Relaxed point defects in CuGa2PO6 (C2/m)

Each is one defect in a periodic cell, named by the atoms that it adds and removes. Nearby atoms may have rearranged, and its site needn't be the most stable one. Unless it was free, the lattice is the bulk crystal's, which may come from another functional.

Ga in place of one P atom (Cu6Ga13O36P5, charge -2), loosely relaxed in r2SCAN:
60
Lattice="2.0214 8.6366 5.5878 -2.0214 8.6366 -5.5878 -9.7014 0 5.5302" pbc="T T T"
O -3.347 6.73 -2.861
Cu -3.147 8.576 -2.89
O -3.038 10.424 -2.869
Ga -2.718 11.159 -1.251
Ga -2.822 6.041 -1.204
O -3.121 12.947 -1.163
O -3.355 4.236 -1.126
O -1.185 6.6 -0.918
O -0.953 11.035 -0.762
P -3.853 13.882 -0.203
O -4.15 6.809 -0.138
Cu 0.001 0.022 0.003
O -0.002 1.835 -0.004
P -3.922 3.319 -0.033
Cu -3.975 8.605 -0.008
O -3.787 10.412 0.041
P -0.004 11.95 0.004
O -2.881 14.89 0.388
O -2.89 2.354 0.526
O -6.711 11.074 0.598
O -6.835 6.05 0.905
O -4.526 13.089 0.945
O -0.781 12.824 1.005
Ga -1.147 2.755 1.117
O -4.538 4.158 1.118
Ga -4.975 11.305 1.102
Ga -1.204 14.627 1.092
O -0.955 4.507 1.183
Ga -5.029 5.934 1.17
O -4.856 6.799 2.769
Cu -4.85 8.669 2.763
O -4.848 10.55 2.762
O -8.74 4.503 4.332
Ga -8.552 2.752 4.408
O -5.167 4.163 4.415
Ga -4.67 5.938 4.369
Ga -4.726 11.302 4.424
Ga -8.5 14.625 4.446
O -8.931 12.824 4.53
O -2.861 6.047 4.611
O -5.17 13.086 4.575
O -2.994 11.066 4.938
O -6.811 2.354 5.007
O -6.815 14.888 5.128
Ga -9.699 5.552 5.518
Cu -5.724 8.607 5.545
O -5.923 10.412 5.48
O -9.695 15.465 5.542
P -5.784 3.324 5.566
O -5.535 6.813 5.688
P -5.842 13.882 5.722
O -8.752 11.041 6.302
O -8.514 6.612 6.415
O -6.356 4.24 6.657
Ga -6.885 6.046 6.731
O -6.574 12.948 6.683
Ga -6.983 11.161 6.778
O -6.382 6.728 8.397
Cu -6.564 8.575 8.422
O -6.659 10.423 8.394

P in place of one O atom (Cu6Ga12O35P7, charge -1), loosely relaxed in r2SCAN:
60
Lattice="2.0214 8.6366 5.5878 -2.0214 8.6366 -5.5878 -9.7014 0 5.5302" pbc="T T T"
O -2.807 10.431 -2.917
Cu -2.992 8.572 -2.793
O -3.157 6.697 -2.701
Ga -2.722 11.23 -1.288
O -3.168 13.025 -1.222
Ga -2.833 5.915 -1.069
O -3.474 4.204 -0.835
O -1.027 5.978 -0.795
O -1.038 10.977 -0.56
O -3.998 10.455 -0.208
P -3.836 13.921 -0.164
Cu -3.906 8.649 -0.044
P -0.048 11.957 0.076
O -3.82 6.847 0.171
P -4.111 3.408 0.326
O -6.843 6.393 0.388
O -2.8 14.881 0.426
O -6.784 11.179 0.762
Ga -1.218 2.535 1
O -0.495 4.303 1.028
O -4.436 13.074 0.976
Ga -4.98 11.313 1.072
O -0.796 12.795 1.134
O -3.079 2.782 1.242
O -5.001 4.319 1.195
Ga -5.193 6.139 1.165
Ga -1.137 14.61 1.206
O -4.583 10.539 2.687
O -5.075 6.845 2.846
Cu -4.836 8.691 2.773
Ga -8.586 2.553 4.286
O -8.761 4.446 4.44
Ga -4.725 5.989 4.437
Ga -4.559 11.262 4.37
O -4.891 13.083 4.379
Ga -8.601 14.608 4.392
O -5.249 4.226 4.541
O -9.154 12.841 4.493
O -6.77 14.713 4.512
P 1.089 10.238 4.577
O -2.909 6.119 4.758
O -6.891 2.405 5.114
O -5.973 10.48 5.225
O -2.98 10.964 5.274
P -5.723 13.967 5.332
Cu 1.852 8.461 5.407
P -9.616 5.21 5.466
Cu -5.842 8.679 5.478
P -5.864 3.373 5.677
O -5.728 6.872 5.687
O -9.431 15.353 5.835
O -8.718 6.274 6.128
O -8.654 11.153 6.3
O -6.393 13.12 6.426
Ga -6.84 11.326 6.605
O -6.485 4.29 6.749
Ga -7.001 6.065 6.743
O -6.21 10.57 8.124
Cu -6.651 8.718 8.295
O -6.914 6.834 8.397

P in place of one Cu atom (Cu5Ga12O36P7, charge +2), loosely relaxed in r2SCAN:
60
Lattice="2.0214 8.6366 5.5878 -2.0214 8.6366 -5.5878 -9.7014 0 5.5302" pbc="T T T"
O -2.936 6.807 -2.82
Cu -2.807 8.637 -2.764
O -2.923 10.468 -2.824
O -3.288 4.15 -1.214
Ga -2.748 5.901 -1.206
Ga -2.743 11.372 -1.208
O -3.28 13.123 -1.219
O -0.986 6.036 -0.745
O -0.986 11.232 -0.733
P -3.928 3.303 -0.092
O -3.825 6.831 -0.065
Cu -3.815 8.637 -0.104
O -3.833 10.443 -0.078
P -3.926 13.971 -0.101
P -0.036 5.106 0.001
P -0.038 12.165 0.012
O 0.034 1.355 0.111
O 0.033 15.917 0.116
O -2.91 2.265 0.43
O -2.91 15.008 0.423
O -6.662 6.165 0.514
O -6.667 11.106 0.527
P -11.116 8.636 0.812
O -0.8 4.256 1.043
Ga -1.264 2.508 1.11
O -4.363 4.212 1.073
Ga -4.948 5.965 1.107
Ga -4.947 11.308 1.102
O -0.803 13.018 1.052
O -4.365 13.062 1.063
Ga -1.267 14.766 1.113
O -4.858 6.777 2.735
Cu -4.859 8.637 2.741
O -4.839 10.495 2.73
Ga -8.496 2.44 4.403
O -5.367 4.19 4.409
Ga -4.791 5.951 4.363
Ga -4.788 11.32 4.36
O -5.367 13.08 4.399
Ga -8.5 14.83 4.408
O -9.092 4.146 4.512
O -9.092 13.123 4.523
O -3.062 6.138 4.936
O -3.066 11.135 4.952
O -6.844 2.274 5.106
O -6.844 14.997 5.099
O -5.919 6.818 5.515
Cu -5.928 8.636 5.526
O -5.929 10.454 5.5
P -5.8 3.299 5.59
P -5.798 13.972 5.58
O -8.713 5.965 6.241
O -8.714 11.309 6.256
O -6.391 4.164 6.721
Ga -6.949 5.916 6.723
Ga -6.945 11.355 6.72
O -6.383 13.106 6.714
Cu -6.659 8.634 8.162
O -6.756 6.804 8.327
O -6.737 10.464 8.321

P in place of one Cu atom (Cu5Ga12O36P7, charge +1, atomic moments summing to 0.8 μB), loosely relaxed in r2SCAN:
60
Lattice="2.0214 8.6366 5.5878 -2.0214 8.6366 -5.5878 -9.7014 0 5.5302" pbc="T T T"
O -2.991 6.777 -2.802
Cu -2.72 8.637 -2.831
O -2.977 10.499 -2.806
O -3.306 4.144 -1.191
Ga -2.764 5.901 -1.207
Ga -2.758 11.37 -1.208
O -3.292 13.129 -1.195
O -0.988 6.023 -0.768
O -0.987 11.244 -0.751
P -3.935 3.295 -0.065
P -3.931 13.978 -0.075
P -0.036 5.102 -0.015
O -3.787 6.821 -0.013
Cu -3.783 8.637 -0.036
O -3.798 10.452 -0.026
P -0.038 12.17 -0.001
O 0.031 1.406 0.085
O 0.03 15.865 0.089
O -2.918 2.261 0.45
O -2.919 15.015 0.444
O -6.65 6.151 0.497
O -6.657 11.121 0.515
P -11.034 8.636 0.767
O -0.806 4.245 1.012
O -0.81 13.031 1.021
Ga -1.247 2.481 1.107
O -4.375 4.205 1.099
Ga -4.941 5.968 1.12
Ga -4.94 11.306 1.117
O -4.377 13.07 1.088
Ga -1.252 14.794 1.109
O -4.879 6.774 2.748
Cu -4.88 8.636 2.75
O -4.856 10.499 2.742
Ga -8.513 2.424 4.412
O -5.357 4.198 4.396
Ga -4.795 5.962 4.373
Ga -4.793 11.307 4.371
O -5.356 13.07 4.385
Ga -8.516 14.845 4.415
O -9.054 4.163 4.503
O -9.054 13.106 4.515
O -3.071 6.143 4.961
O -3.078 11.127 4.981
O -6.831 2.282 5.073
O -6.829 14.987 5.065
O -5.941 6.815 5.509
Cu -5.946 8.636 5.509
O -5.955 10.456 5.492
P -5.797 3.302 5.571
P -5.793 13.967 5.56
O -8.73 5.969 6.248
O -8.731 11.309 6.269
O -6.396 4.161 6.704
Ga -6.961 5.915 6.722
Ga -6.955 11.357 6.72
O -6.383 13.108 6.698
Cu -6.669 8.634 8.164
O -6.744 6.796 8.317
O -6.723 10.472 8.312

P in place of one Ga atom (Cu6Ga11O36P7, charge +2), loosely relaxed in r2SCAN:
60
Lattice="2.0214 8.6366 5.5878 -2.0214 8.6366 -5.5878 -9.7014 0 5.5302" pbc="T T T"
O -3.117 6.799 -2.73
Cu -2.958 8.676 -2.692
O -2.867 10.679 -2.535
O -3.12 12.783 -1.179
Ga -2.831 6.007 -1.083
P -2.763 11.277 -1.125
O -3.229 4.213 -0.946
O -1.064 6.23 -0.627
O -1.308 11.113 -0.617
O -3.739 10.594 -0.152
P -3.823 13.894 -0.158
O -3.997 6.899 0.018
Cu -3.866 8.703 -0.047
P -0.104 12.031 0.028
P -3.904 3.382 0.165
Cu -11.609 8.641 0.186
O -2.714 14.776 0.315
O -6.709 11.074 0.507
O -6.941 6.165 0.612
O -2.838 2.57 0.932
O -4.429 13.065 0.962
Ga -5.193 6.047 1.132
O -0.775 12.817 1.147
Ga -1.058 2.815 1.185
O -4.635 4.289 1.164
O -0.495 4.547 1.164
Ga -5.062 11.351 1.187
Ga -1.088 14.662 1.218
Cu -4.822 8.684 2.743
O -4.647 10.539 2.735
O -4.976 6.84 2.768
Ga -4.652 5.99 4.34
Ga -8.62 14.647 4.348
Ga -8.601 2.599 4.371
O -5.155 4.226 4.404
O -9.232 4.327 4.369
O -9.34 12.903 4.416
Ga -4.554 11.202 4.474
O -4.996 12.983 4.476
O -2.789 5.981 4.57
O -6.816 14.672 4.597
O -6.827 2.428 4.847
O -2.847 11.012 5.126
P -5.841 13.846 5.438
P -5.789 3.34 5.487
P -9.667 5.325 5.451
O -5.842 10.385 5.492
Cu -5.675 8.586 5.641
O -9.612 1.821 5.73
O -5.505 6.781 5.74
O -9.521 15.46 5.72
O -8.51 6.211 5.87
O -8.804 11.027 6.045
O -6.638 12.987 6.446
O -6.414 4.178 6.616
Ga -7.016 11.196 6.641
Ga -6.874 5.975 6.667
O -6.968 6.751 8.319
Cu -6.915 8.613 8.307
O -6.903 10.474 8.321

P in place of one Ga atom (Cu6Ga11O36P7, charge +1, atomic moments summing to 0.7 μB), loosely relaxed in r2SCAN:
60
Lattice="2.0214 8.6366 5.5878 -2.0214 8.6366 -5.5878 -9.7014 0 5.5302" pbc="T T T"
Cu -1.936 8.64 -5.347
O -3.153 6.756 -2.714
Cu -2.966 8.665 -2.672
O -2.869 10.751 -2.553
O -3.077 12.832 -1.152
Ga -2.839 5.981 -1.08
P -2.752 11.308 -1.135
O -3.233 4.179 -0.909
O -1.064 6.223 -0.655
O -1.288 11.11 -0.636
O -3.726 10.628 -0.155
Cu -3.836 8.702 -0.08
P -3.823 13.917 -0.147
O -3.978 6.88 0.046
P -0.101 12.023 0.017
O 0.056 1.825 0.155
P -3.921 3.347 0.19
O -2.737 14.83 0.336
O -6.728 11.066 0.541
O -6.948 6.185 0.61
O -2.864 2.552 0.98
O -4.455 13.092 0.963
O -0.493 4.533 1.132
Ga -5.191 6.034 1.133
O -0.782 12.811 1.125
Ga -1.072 2.794 1.196
O -4.69 4.25 1.169
Ga -5.045 11.345 1.17
Ga -1.091 14.663 1.223
Cu -4.821 8.678 2.74
O -4.643 10.537 2.737
O -4.994 6.829 2.775
O -9.18 4.356 4.344
Ga -4.645 5.984 4.345
Ga -8.613 14.641 4.345
Ga -8.602 2.603 4.366
O -5.151 4.217 4.425
O -9.294 12.88 4.404
Ga -4.547 11.201 4.469
O -4.982 12.99 4.489
O -2.784 5.997 4.562
O -6.804 14.674 4.583
O -6.826 2.413 4.847
O -2.848 10.967 5.137
P -9.662 5.332 5.436
P -5.833 13.858 5.436
P -5.795 3.327 5.5
O -5.84 10.391 5.493
Cu -5.675 8.591 5.641
O -5.504 6.785 5.742
O -9.52 15.452 5.709
O -8.518 6.239 5.881
O -8.798 11.02 6.051
O -6.634 12.999 6.44
O -6.449 4.174 6.61
Ga -7.013 11.206 6.636
Ga -6.876 5.979 6.663
O -6.95 6.756 8.316
Cu -6.897 8.617 8.303
O -6.896 10.479 8.312
